Relaxed structures from a DFT study of CH3CHCH3 adsorbed on Si/Ti-terminated C54-TiSi2(131) (axes a < b < c)

They can include metastable forms and reference structures, such as a clean host or a free molecule. Learned potentials proposed many of the starting structures, and made any amorphous part.

A slab (C3H7Si48Ti24), relaxed in rev-vdW-DF2 with the first 36 atoms held:
82
Lattice="11.2998 0 0 -0.3276 9.7828 0 0 0 25" pbc="T T F"
Ti 2.534 0.134 6.02
Si -0.004 1.211 6
Si 8.731 2.317 6.04
Ti 6.192 3.394 6.02
Si 3.653 4.472 6
Si 1.088 5.578 6.04
Ti 9.849 6.655 6.02
Si 7.311 7.733 6
Si 4.746 8.839 6.04
Si 6.667 0.95 6.575
Si 4.103 2.057 6.615
Ti 1.564 3.134 6.596
Si 10.325 4.211 6.575
Si 7.76 5.317 6.615
Ti 5.221 6.395 6.596
Si 2.682 7.472 6.575
Si 0.117 8.578 6.615
Ti 8.879 9.656 6.596
Si 4.083 0.167 8.302
Si 1.518 1.274 8.342
Ti 10.279 2.351 8.322
Si 7.74 3.428 8.302
Si 5.175 4.535 8.342
Ti 2.636 5.612 8.322
Si 0.098 6.689 8.302
Si 8.832 7.796 8.342
Ti 6.294 8.873 8.322
Si 8.189 1.013 8.918
Ti 5.651 2.09 8.898
Si 3.112 3.168 8.878
Si 0.547 4.274 8.918
Ti 9.308 5.351 8.898
Si 6.769 6.428 8.878
Si 4.204 7.535 8.918
Ti 1.666 8.612 8.898
Si 10.427 9.69 8.878
Ti 3.055 1.315 10.646
Si 0.521 2.401 10.621
Si 4.171 5.637 10.621
Si 7.827 8.91 10.619
Si 5.607 0.251 10.67
Si 9.263 3.518 10.685
Ti 6.699 4.588 10.684
Si 1.601 6.781 10.68
Ti 10.354 7.852 10.678
Ti 9.73 1.044 11.204
Si 7.236 2.14 11.174
Si 10.875 5.41 11.188
Ti 5.738 7.559 11.222
Si 3.237 8.671 11.17
Si 0.954 0.006 11.251
Si 4.615 3.239 11.305
Ti 2.085 4.311 11.306
Si 8.26 6.523 11.279
Ti 7.137 0.278 12.883
Si 4.663 1.294 12.898
Si 2.036 2.393 12.913
Ti 10.814 3.535 12.905
Si 8.344 4.546 12.912
Ti 3.138 6.841 12.86
Si 0.667 7.843 12.923
Si 5.623 5.712 12.981
Si 9.289 8.999 12.957
Ti 2.236 9.773 13.435
Si 11.259 1.043 13.478
Si 8.747 2.118 13.503
Ti 6.253 3.238 13.465
Si 0.993 5.475 13.5
Ti 9.843 6.54 13.45
Si 7.269 7.561 13.491
Si 4.765 8.641 13.526
Si 3.653 4.37 13.591
H 5.381 2.459 15.32
C 3.834 4.027 15.523
H 6.029 4.19 15.52
H 3.087 3.25 15.766
C 5.229 3.459 15.802
H 4.286 6.085 16.099
H 2.567 5.657 16.235
C 3.589 5.275 16.373
H 5.402 3.264 16.874
H 3.735 5.052 17.445

A slab (C3H7Si48Ti24), relaxed in rev-vdW-DF2 with the first 36 atoms held:
82
Lattice="11.2998 0 0 -0.3276 9.7828 0 0 0 25" pbc="T T F"
Ti 2.534 0.134 6.02
Si -0.004 1.211 6
Si 8.731 2.317 6.04
Ti 6.192 3.394 6.02
Si 3.653 4.472 6
Si 1.088 5.578 6.04
Ti 9.849 6.655 6.02
Si 7.311 7.733 6
Si 4.746 8.839 6.04
Si 6.667 0.95 6.575
Si 4.103 2.057 6.615
Ti 1.564 3.134 6.596
Si 10.325 4.211 6.575
Si 7.76 5.317 6.615
Ti 5.221 6.395 6.596
Si 2.682 7.472 6.575
Si 0.117 8.578 6.615
Ti 8.879 9.656 6.596
Si 4.083 0.167 8.302
Si 1.518 1.274 8.342
Ti 10.279 2.351 8.322
Si 7.74 3.428 8.302
Si 5.175 4.535 8.342
Ti 2.636 5.612 8.322
Si 0.098 6.689 8.302
Si 8.832 7.796 8.342
Ti 6.294 8.873 8.322
Si 8.189 1.013 8.918
Ti 5.651 2.09 8.898
Si 3.112 3.168 8.878
Si 0.547 4.274 8.918
Ti 9.308 5.351 8.898
Si 6.769 6.428 8.878
Si 4.204 7.535 8.918
Ti 1.666 8.612 8.898
Si 10.427 9.69 8.878
Ti 3.055 1.315 10.646
Si 0.521 2.402 10.621
Si 4.171 5.637 10.621
Si 7.827 8.91 10.619
Si 5.607 0.251 10.67
Si 9.263 3.518 10.685
Ti 6.699 4.588 10.684
Si 1.601 6.781 10.679
Ti 10.354 7.852 10.678
Ti 9.73 1.044 11.203
Si 7.236 2.141 11.174
Si 10.875 5.41 11.188
Ti 5.738 7.559 11.221
Si 3.238 8.672 11.169
Si 0.954 0.006 11.252
Si 4.615 3.239 11.305
Ti 2.085 4.311 11.306
Si 8.26 6.523 11.279
Ti 7.137 0.278 12.883
Si 4.664 1.294 12.897
Si 2.035 2.393 12.914
Ti 10.814 3.535 12.906
Si 8.344 4.547 12.914
Ti 3.137 6.841 12.86
Si 0.667 7.843 12.923
Si 5.622 5.712 12.98
Si 9.289 8.999 12.958
Ti 2.237 9.773 13.434
Si 11.258 1.044 13.478
Si 8.747 2.118 13.502
Ti 6.253 3.237 13.465
Si 0.994 5.475 13.5
Ti 9.843 6.54 13.45
Si 7.268 7.561 13.49
Si 4.766 8.639 13.527
Si 3.655 4.371 13.591
H 5.383 2.459 15.326
C 3.835 4.028 15.524
H 6.03 4.191 15.518
H 3.089 3.251 15.766
C 5.23 3.461 15.804
H 4.287 6.086 16.101
H 2.567 5.658 16.236
C 3.589 5.276 16.374
H 5.405 3.272 16.877
H 3.736 5.053 17.446

A slab (C3H7Si48Ti24), relaxed in rev-vdW-DF2 with the first 36 atoms held:
82
Lattice="11.2998 0 0 -0.3276 9.7828 0 0 0 25" pbc="T T F"
Ti 2.534 0.134 6.02
Si -0.004 1.211 6
Si 8.731 2.317 6.04
Ti 6.192 3.394 6.02
Si 3.653 4.472 6
Si 1.088 5.578 6.04
Ti 9.849 6.655 6.02
Si 7.311 7.733 6
Si 4.746 8.839 6.04
Si 6.667 0.95 6.575
Si 4.103 2.057 6.615
Ti 1.564 3.134 6.596
Si 10.325 4.211 6.575
Si 7.76 5.317 6.615
Ti 5.221 6.395 6.596
Si 2.682 7.472 6.575
Si 0.117 8.578 6.615
Ti 8.879 9.656 6.596
Si 4.083 0.167 8.302
Si 1.518 1.274 8.342
Ti 10.279 2.351 8.322
Si 7.74 3.428 8.302
Si 5.175 4.535 8.342
Ti 2.636 5.612 8.322
Si 0.098 6.689 8.302
Si 8.832 7.796 8.342
Ti 6.294 8.873 8.322
Si 8.189 1.013 8.918
Ti 5.651 2.09 8.898
Si 3.112 3.168 8.878
Si 0.547 4.274 8.918
Ti 9.308 5.351 8.898
Si 6.769 6.428 8.878
Si 4.204 7.535 8.918
Ti 1.666 8.612 8.898
Si 10.427 9.69 8.878
Si 0.513 2.375 10.619
Si 4.17 5.649 10.62
Ti 10.371 7.835 10.646
Si 7.835 8.924 10.618
Si 5.606 0.256 10.684
Ti 3.042 1.325 10.682
Si 9.243 3.521 10.679
Ti 6.697 4.59 10.676
Si 1.621 6.772 10.672
Si 7.217 2.15 11.188
Ti 2.081 4.298 11.222
Si 10.881 5.408 11.174
Ti 5.747 7.566 11.206
Si 3.252 8.661 11.175
Ti 9.726 1.053 11.304
Si 4.603 3.262 11.279
Si 8.268 6.527 11.253
Si 0.634 9.757 11.295
Ti 7.158 0.275 12.903
Si 4.687 1.287 12.912
Ti 10.78 3.571 12.864
Si 8.31 4.579 12.918
Ti 3.152 6.798 12.884
Si 0.679 7.822 12.909
Si 9.347 8.913 12.9
Si 1.956 2.446 12.969
Si 5.631 5.735 12.956
Ti 9.876 6.513 13.437
Si 8.64 2.216 13.514
Ti 6.186 3.278 13.451
Si 3.61 4.296 13.49
Si 1.103 5.378 13.527
Si 7.275 7.565 13.479
Si 4.761 8.64 13.503
Ti 2.27 9.76 13.463
Si -0.008 1.074 13.591
H 1.408 9.033 15.404
C 0.2 0.819 15.539
H 2.404 0.982 15.465
C 1.607 0.282 15.82
H 0.141 1.849 15.935
H 10.157 8.699 15.851
H 9.427 0.33 16.041
C 10.118 9.739 16.223
H 1.809 0.161 16.899
H 10.288 9.71 17.313

A slab (C3H7Si48Ti24), relaxed in rev-vdW-DF2 with the first 36 atoms held:
82
Lattice="11.2998 0 0 -0.3276 9.7828 0 0 0 25" pbc="T T F"
Ti 2.534 0.134 6.02
Si -0.004 1.211 6
Si 8.731 2.317 6.04
Ti 6.192 3.394 6.02
Si 3.653 4.472 6
Si 1.088 5.578 6.04
Ti 9.849 6.655 6.02
Si 7.311 7.733 6
Si 4.746 8.839 6.04
Si 6.667 0.95 6.575
Si 4.103 2.057 6.615
Ti 1.564 3.134 6.596
Si 10.325 4.211 6.575
Si 7.76 5.317 6.615
Ti 5.221 6.395 6.596
Si 2.682 7.472 6.575
Si 0.117 8.578 6.615
Ti 8.879 9.656 6.596
Si 4.083 0.167 8.302
Si 1.518 1.274 8.342
Ti 10.279 2.351 8.322
Si 7.74 3.428 8.302
Si 5.175 4.535 8.342
Ti 2.636 5.612 8.322
Si 0.098 6.689 8.302
Si 8.832 7.796 8.342
Ti 6.294 8.873 8.322
Si 8.189 1.013 8.918
Ti 5.651 2.09 8.898
Si 3.112 3.168 8.878
Si 0.547 4.274 8.918
Ti 9.308 5.351 8.898
Si 6.769 6.428 8.878
Si 4.204 7.535 8.918
Ti 1.666 8.612 8.898
Si 10.427 9.69 8.878
Ti 3.056 1.312 10.641
Si 0.52 2.401 10.618
Si 4.172 5.638 10.619
Si 7.828 8.912 10.623
Si 5.605 0.255 10.675
Si 9.262 3.517 10.684
Ti 6.702 4.582 10.678
Si 1.603 6.783 10.678
Ti 10.356 7.85 10.677
Ti 9.73 1.046 11.209
Si 7.233 2.138 11.175
Si 10.875 5.41 11.191
Ti 5.74 7.562 11.213
Si 3.239 8.668 11.174
Si 0.953 0.005 11.256
Si 4.606 3.245 11.316
Ti 2.084 4.313 11.292
Si 8.261 6.521 11.276
Ti 7.134 0.284 12.893
Si 4.665 1.286 12.913
Si 2.035 2.4 12.896
Ti 10.815 3.538 12.908
Si 8.339 4.549 12.911
Ti 3.14 6.826 12.867
Si 0.672 7.829 12.921
Si 5.64 5.721 12.958
Si 9.293 8.996 12.956
Ti 2.229 9.777 13.438
Si 11.264 1.044 13.476
Si 8.733 2.134 13.509
Ti 6.229 3.256 13.454
Si 1.02 5.458 13.526
Ti 9.845 6.537 13.454
Si 7.271 7.573 13.485
Si 4.759 8.635 13.524
Si 3.678 4.385 13.594
H 5.145 3.209 15.343
C 4.203 3.847 15.414
H 3.032 2.005 15.615
H 5.267 5.748 15.776
C 3.202 2.953 16.149
H 2.229 3.461 16.243
C 4.552 5.073 16.269
H 3.641 5.653 16.484
H 3.569 2.716 17.162
H 4.99 4.754 17.23

A slab (C3H7Si48Ti24), relaxed in rev-vdW-DF2 with the first 36 atoms held:
82
Lattice="11.2998 0 0 -0.3276 9.7828 0 0 0 25" pbc="T T F"
Ti 2.534 0.134 6.02
Si -0.004 1.211 6
Si 8.731 2.317 6.04
Ti 6.192 3.394 6.02
Si 3.653 4.472 6
Si 1.088 5.578 6.04
Ti 9.849 6.655 6.02
Si 7.311 7.733 6
Si 4.746 8.839 6.04
Si 6.667 0.95 6.575
Si 4.103 2.057 6.615
Ti 1.564 3.134 6.596
Si 10.325 4.211 6.575
Si 7.76 5.317 6.615
Ti 5.221 6.395 6.596
Si 2.682 7.472 6.575
Si 0.117 8.578 6.615
Ti 8.879 9.656 6.596
Si 4.083 0.167 8.302
Si 1.518 1.274 8.342
Ti 10.279 2.351 8.322
Si 7.74 3.428 8.302
Si 5.175 4.535 8.342
Ti 2.636 5.612 8.322
Si 0.098 6.689 8.302
Si 8.832 7.796 8.342
Ti 6.294 8.873 8.322
Si 8.189 1.013 8.918
Ti 5.651 2.09 8.898
Si 3.112 3.168 8.878
Si 0.547 4.274 8.918
Ti 9.308 5.351 8.898
Si 6.769 6.428 8.878
Si 4.204 7.535 8.918
Ti 1.666 8.612 8.898
Si 10.427 9.69 8.878
Si 0.522 2.389 10.633
Si 4.171 5.649 10.622
Si 7.827 8.909 10.63
Si 5.595 0.257 10.681
Ti 3.052 1.328 10.668
Si 9.264 3.518 10.684
Ti 6.704 4.587 10.681
Si 1.612 6.783 10.686
Ti 10.36 7.849 10.671
Ti 9.731 1.036 11.193
Si 7.231 2.142 11.178
Ti 2.087 4.307 11.22
Si 10.887 5.407 11.186
Ti 5.748 7.557 11.196
Si 3.242 8.669 11.211
Si 0.961 0 11.298
Si 4.607 3.26 11.275
Si 8.268 6.52 11.277
Ti 7.115 0.28 12.894
Si 4.673 1.282 12.874
Ti 10.797 3.54 12.901
Si 8.344 4.536 12.903
Ti 3.148 6.777 12.893
Si 0.685 7.799 12.886
Si 2.006 2.45 12.953
Si 5.63 5.73 12.965
Si 9.284 8.986 12.973
Ti 6.212 3.258 13.435
Ti 9.861 6.518 13.445
Si 11.213 1.036 13.451
Si 8.747 2.097 13.518
Si 3.635 4.301 13.492
Si 1.084 5.39 13.535
Si 7.275 7.568 13.477
Si 4.775 8.588 13.505
Ti 2.514 0.02 13.624
H 1.677 8.548 15.123
C 2.695 0.847 15.628
H 3.794 0.893 15.727
H 2.423 2.983 15.937
C 1.835 9.274 16.008
H 0.945 2.023 16.158
C 2.037 2.024 16.317
H 0.832 9.333 16.456
H 2.505 8.676 16.645
H 2.212 2.008 17.409
